Relaxed structures: P6/mmm YB2(10-11) on Pnma TiSi(110)

5 cells of YB2(10-11) on 2 of TiSi(110), with [2-1-1-3] along [001]; the film is strained by −1.5% and −4.7% in the plane and +1.0% along its normal. The learned potential PET-MAD placed the film on the substrate, for up to three pairs of terminations. DFT then relaxed up to 6 Å on each side of the interface, with the rest of the substrate held and the rest of the film rigid, and the same atoms of each slab alone.

The interface (60 B, 32 Si, 32 Ti and 30 Y atoms), relaxed in r2SCAN+rVV10:
154
Lattice="4.9881 0 0 0 14.8865 0 0 0 40.32" pbc="T T F"
Si 1.836 0.611 7.346
Si 1.836 8.054 7.346
Ti 4.349 0.014 7.963
Ti 4.349 7.457 7.963
Si 3.133 2.145 8.547
Ti 0.602 2.746 8.464
Si 3.133 9.588 8.547
Ti 0.602 10.189 8.464
Si 0.633 5.261 8.817
Si 0.633 12.705 8.817
Ti 3.092 4.509 9.476
Ti 3.092 11.953 9.476
Ti 1.853 7.362 9.874
Ti 1.853 14.805 9.874
Si 4.268 6.593 10.294
Si 4.268 14.037 10.294
Si 1.816 2.371 10.598
Si 1.816 9.814 10.598
Ti 4.36 1.622 10.972
Ti 4.36 9.065 10.972
Ti 0.645 4.509 11.413
Ti 0.645 11.952 11.413
Si 3.232 3.751 11.88
Si 3.232 11.195 11.88
Si 0.725 6.955 12.146
Si 0.725 14.399 12.146
Ti 3.129 6.202 12.567
Ti 3.129 13.646 12.567
Ti 1.855 1.627 13.018
Ti 1.855 9.07 13.018
Si 4.266 0.879 13.436
Si 4.266 8.322 13.436
Si 1.772 4.101 13.714
Si 1.772 11.544 13.714
Ti 4.349 3.353 14.132
Ti 4.349 10.796 14.132
Ti 0.623 6.233 14.58
Ti 0.663 13.679 14.601
Si 3.218 5.467 15.04
Si 3.224 12.945 14.996
Si 0.703 1.266 15.285
Si 0.742 8.696 15.296
Ti 3.126 0.505 15.745
Ti 3.16 7.955 15.735
Ti 1.953 10.833 16.144
Ti 1.761 3.386 16.22
Si 4.19 2.643 16.573
Si 4.369 10.082 16.631
Si 1.724 5.855 16.814
Si 1.897 13.344 16.912
Ti 4.458 12.63 17.163
Ti 4.295 5.119 17.389
Ti 0.627 0.527 17.688
Ti 0.605 7.912 17.765
Si 3.018 7.236 18.249
Si 1.037 10.255 18.456
Si 0.341 2.911 18.596
Si 3.29 14.669 18.647
Ti 2.798 2.278 18.703
Ti 3.465 9.68 19.044
Ti 1.567 4.996 19.138
Ti 2.267 12.429 19.239
Si 4.718 11.842 19.413
Si 4.741 6.602 19.792
B 2.655 14.332 20.839
B 1.903 2.546 21.01
B 3.612 11.343 20.984
Y 4.438 1.631 21.141
Y 2.244 7.561 21.147
B 4.694 8.366 21.077
B 0.834 5.466 21.174
Y 3.453 4.549 21.262
Y 1.219 10.511 21.314
Y 0.235 13.649 21.265
B 1.88 0.865 21.591
B 3.674 9.67 21.626
B 2.654 12.691 21.636
B 0.897 3.813 21.746
B 4.697 6.749 21.848
B 0.682 0.465 23.222
B 4.714 3.412 23.232
B 2.65 9.348 23.218
B 1.629 12.365 23.196
B 3.654 6.395 23.257
Y 3.178 14.521 23.538
Y 2.231 2.587 23.594
Y 1.21 5.58 23.643
Y 0.184 8.563 23.61
Y 4.147 11.537 23.567
B 4.702 1.771 23.953
B 3.688 4.74 23.98
B 2.662 7.724 23.979
B 1.656 10.704 23.969
B 0.67 13.684 23.954
B 3.614 1.411 25.529
B 2.62 4.388 25.538
B 1.617 7.379 25.537
B 0.614 10.353 25.528
B 4.599 13.333 25.518
Y 1.118 0.591 25.899
Y 0.12 3.568 25.899
Y 4.111 6.546 25.899
Y 3.113 9.523 25.899
Y 2.116 12.5 25.899
B 2.607 2.74 26.276
B 1.609 5.717 26.276
B 0.612 8.694 26.276
B 4.602 11.672 26.276
B 3.604 14.649 26.276
B 1.534 2.383 27.84
B 0.536 5.36 27.84
B 4.526 8.337 27.84
B 3.529 11.315 27.84
B 2.531 14.292 27.84
Y 4.021 1.553 28.216
Y 3.023 4.531 28.216
Y 2.025 7.508 28.216
Y 1.028 10.485 28.216
Y 0.03 13.463 28.216
B 1.518 0.723 28.579
B 0.52 3.701 28.579
B 4.511 6.678 28.579
B 3.513 9.655 28.579
B 2.516 12.633 28.579
B 0.434 0.363 30.207
B 4.425 3.341 30.207
B 3.427 6.318 30.207
B 2.429 9.295 30.207
B 1.432 12.273 30.207
Y 1.913 2.509 30.475
Y 0.915 5.486 30.475
Y 4.906 8.464 30.475
Y 3.908 11.441 30.475
Y 2.91 14.418 30.475
B 4.444 1.693 30.917
B 3.447 4.671 30.917
B 2.449 7.648 30.917
B 1.451 10.625 30.917
B 0.454 13.603 30.917
B 3.283 1.305 32.461
B 2.286 4.283 32.461
B 1.288 7.26 32.461
B 0.291 10.237 32.461
B 4.281 13.215 32.461
B 2.273 2.625 32.941
B 1.276 5.603 32.941
B 0.278 8.58 32.941
B 4.269 11.557 32.941
B 3.271 14.535 32.941
Y 0.786 0.475 33.018
Y 4.777 3.452 33.018
Y 3.779 6.429 33.018
Y 2.781 9.407 33.018
Y 1.784 12.384 33.018

The strained slab of P6/mmm YB2(10-11) alone (60 B and 30 Y atoms), relaxed in r2SCAN+rVV10:
90
Lattice="4.9881 0 0 0 14.8865 0 0 0 25.6" pbc="T T F"
Y 4.289 1.671 6.872
B 1.797 2.496 6.942
Y 3.292 4.649 6.872
B 0.8 5.474 6.942
Y 2.294 7.626 6.872
B 4.79 8.451 6.942
Y 1.296 10.603 6.872
B 3.793 11.428 6.942
Y 0.299 13.581 6.872
B 2.795 14.405 6.942
B 1.789 0.841 7.431
B 0.792 3.818 7.431
B 4.782 6.795 7.431
B 3.785 9.773 7.431
B 2.787 12.75 7.431
B 0.635 0.458 8.954
B 4.626 3.435 8.954
B 3.628 6.412 8.954
B 2.631 9.39 8.954
B 1.633 12.367 8.954
Y 2.195 2.628 9.373
Y 1.198 5.605 9.373
Y 0.2 8.582 9.373
Y 4.191 11.56 9.373
Y 3.193 14.537 9.373
B 4.656 1.791 9.682
B 3.659 4.768 9.682
B 2.661 7.745 9.682
B 1.663 10.722 9.682
B 0.666 13.7 9.682
B 3.59 1.437 11.281
B 2.593 4.414 11.281
B 1.595 7.392 11.281
B 0.598 10.369 11.281
B 4.588 13.346 11.28
Y 1.099 0.61 11.64
Y 0.101 3.587 11.64
Y 4.092 6.565 11.64
Y 3.094 9.542 11.64
Y 2.096 12.519 11.64
B 2.588 2.759 12.017
B 1.59 5.736 12.017
B 0.592 8.713 12.017
B 4.583 11.691 12.017
B 3.585 14.668 12.017
B 1.514 2.402 13.581
B 0.517 5.379 13.581
B 4.507 8.357 13.581
B 3.51 11.334 13.581
B 2.512 14.311 13.581
Y 4.001 1.573 13.957
Y 3.004 4.55 13.957
Y 2.006 7.527 13.957
Y 1.008 10.504 13.957
Y 0.011 13.482 13.957
B 1.499 0.742 14.32
B 0.501 3.72 14.32
B 4.492 6.697 14.32
B 3.494 9.674 14.32
B 2.497 12.652 14.32
B 0.415 0.383 15.948
B 4.405 3.36 15.948
B 3.408 6.337 15.948
B 2.41 9.314 15.948
B 1.412 12.292 15.948
Y 1.893 2.528 16.216
Y 0.896 5.505 16.216
Y 4.886 8.483 16.216
Y 3.889 11.46 16.216
Y 2.891 14.437 16.216
B 4.425 1.712 16.658
B 3.427 4.69 16.658
B 2.43 7.667 16.658
B 1.432 10.644 16.658
B 0.434 13.622 16.658
B 3.264 1.324 18.202
B 2.267 4.302 18.202
B 1.269 7.279 18.202
B 0.271 10.256 18.202
B 4.262 13.234 18.202
B 2.254 2.645 18.682
B 1.256 5.622 18.682
B 0.259 8.599 18.682
B 4.249 11.576 18.682
B 3.252 14.554 18.682
Y 0.767 0.494 18.759
Y 4.757 3.471 18.759
Y 3.76 6.449 18.759
Y 2.762 9.426 18.759
Y 1.765 12.403 18.759

The interface (60 B, 32 Si, 32 Ti and 30 Y atoms), relaxed in r2SCAN+rVV10:
154
Lattice="4.9881 0 0 0 14.8865 0 0 0 40.32" pbc="T T F"
Ti 1.946 5.649 7.438
Ti 1.946 13.092 7.438
Si 4.44 4.837 7.509
Si 4.44 12.28 7.509
Si 1.782 0.674 7.733
Si 1.782 8.117 7.733
Ti 4.365 7.326 8.387
Ti 4.365 14.769 8.387
Ti 0.637 2.788 8.814
Ti 0.637 10.232 8.814
Si 3.182 2.089 8.984
Si 3.182 9.532 8.984
Si 0.682 5.229 9.497
Si 0.682 12.672 9.497
Ti 3.116 4.489 9.871
Ti 3.116 11.932 9.871
Ti 1.85 7.371 10.316
Ti 1.85 14.814 10.316
Si 4.242 6.614 10.779
Si 4.242 14.057 10.779
Si 1.804 2.362 11.012
Si 1.804 9.805 11.012
Ti 4.354 1.622 11.417
Ti 4.354 9.065 11.417
Ti 0.635 4.475 11.923
Ti 0.635 11.918 11.923
Si 3.214 3.738 12.32
Si 3.214 11.181 12.32
Si 0.722 6.939 12.59
Si 0.722 14.382 12.59
Ti 3.133 6.191 13.007
Ti 3.133 13.634 13.007
Ti 1.855 1.627 13.477
Ti 1.855 9.07 13.477
Si 4.288 0.878 13.869
Si 4.256 8.315 13.905
Si 1.78 4.119 14.131
Si 1.761 11.529 14.206
Ti 4.379 3.346 14.563
Ti 4.319 10.794 14.611
Ti 0.645 6.221 15.097
Ti 0.596 13.631 15.086
Si 3.197 5.479 15.448
Si 3.153 12.91 15.543
Si 0.745 1.167 15.772
Si 0.674 8.704 15.761
Ti 3.148 0.5 16.083
Ti 3.085 7.911 16.226
Ti 1.973 3.308 16.454
Ti 1.735 10.849 16.709
Si 4.384 2.6 17.001
Si 4.15 10.072 17.07
Si 1.836 5.653 17.483
Ti 4.39 5.058 17.588
Si 1.786 13.298 17.555
Ti 4.321 12.595 17.838
Ti 0.605 7.834 18.123
Ti 0.637 0.628 18.443
Si 3.161 0.1 18.519
Si 0.953 3.274 18.703
Si 3.262 6.959 18.922
Ti 2.744 9.379 19.142
Si 0.416 10.382 19.062
Ti 3.514 2.747 19.347
Y 0.726 5.321 20.722
B 2.306 7.546 20.753
B 3.269 4.465 20.94
B 4.266 1.462 20.961
B 1.329 10.502 20.951
B 0.26 13.427 21.048
Y 4.753 8.325 21.123
Y 2.697 14.233 21.08
Y 3.73 11.346 21.163
Y 1.578 2.294 21.283
B 2.315 9.172 21.533
B 0.237 0.164 21.609
B 4.198 3.174 21.613
B 3.231 6.106 21.555
B 1.246 12.124 21.657
B 1.308 0.525 23.146
B 0.273 3.542 23.113
B 4.285 6.485 23.056
B 3.336 9.486 23.091
B 2.306 12.472 23.137
Y 1.794 7.317 23.398
Y 3.765 1.365 23.497
Y 2.74 4.359 23.491
Y 0.807 10.291 23.49
Y 4.769 13.275 23.54
B 0.271 5.18 23.833
B 4.3 8.144 23.832
B 1.288 2.201 23.882
B 3.316 11.127 23.864
B 2.295 14.109 23.882
B 2.362 2.558 25.428
B 1.36 5.54 25.411
B 0.375 8.496 25.411
B 4.362 11.477 25.428
B 3.356 14.466 25.433
Y 0.865 0.403 25.79
Y 4.856 3.38 25.79
Y 3.858 6.357 25.79
Y 2.861 9.335 25.79
Y 1.863 12.312 25.79
B 3.367 1.231 26.168
B 2.369 4.209 26.168
B 1.372 7.186 26.168
B 0.374 10.163 26.168
B 4.365 13.141 26.168
B 4.44 1.588 27.732
B 3.443 4.566 27.732
B 2.445 7.543 27.732
B 1.448 10.52 27.732
B 0.45 13.497 27.732
Y 1.953 2.418 28.107
Y 0.956 5.395 28.107
Y 4.946 8.372 28.107
Y 3.949 11.35 28.107
Y 2.951 14.327 28.107
B 0.465 0.27 28.471
B 4.456 3.248 28.471
B 3.458 6.225 28.471
B 2.461 9.202 28.471
B 1.463 12.18 28.471
B 1.549 0.63 30.099
B 0.552 3.608 30.099
B 4.542 6.585 30.099
B 3.545 9.562 30.099
B 2.547 12.539 30.099
Y 4.061 1.462 30.367
Y 3.063 4.439 30.367
Y 2.066 7.417 30.367
Y 1.068 10.394 30.367
Y 0.071 13.371 30.367
B 1.53 2.278 30.808
B 0.532 5.255 30.808
B 4.522 8.232 30.808
B 3.525 11.21 30.808
B 2.527 14.187 30.808
B 2.691 2.666 32.352
B 1.693 5.643 32.352
B 0.695 8.62 32.352
B 4.686 11.598 32.352
B 3.688 14.575 32.352
B 3.701 1.346 32.832
B 2.703 4.323 32.832
B 1.705 7.3 32.832
B 0.708 10.278 32.832
B 4.698 13.255 32.832
Y 1.197 0.519 32.909
Y 0.2 3.496 32.909
Y 4.19 6.473 32.909
Y 3.192 9.451 32.909
Y 2.195 12.428 32.909
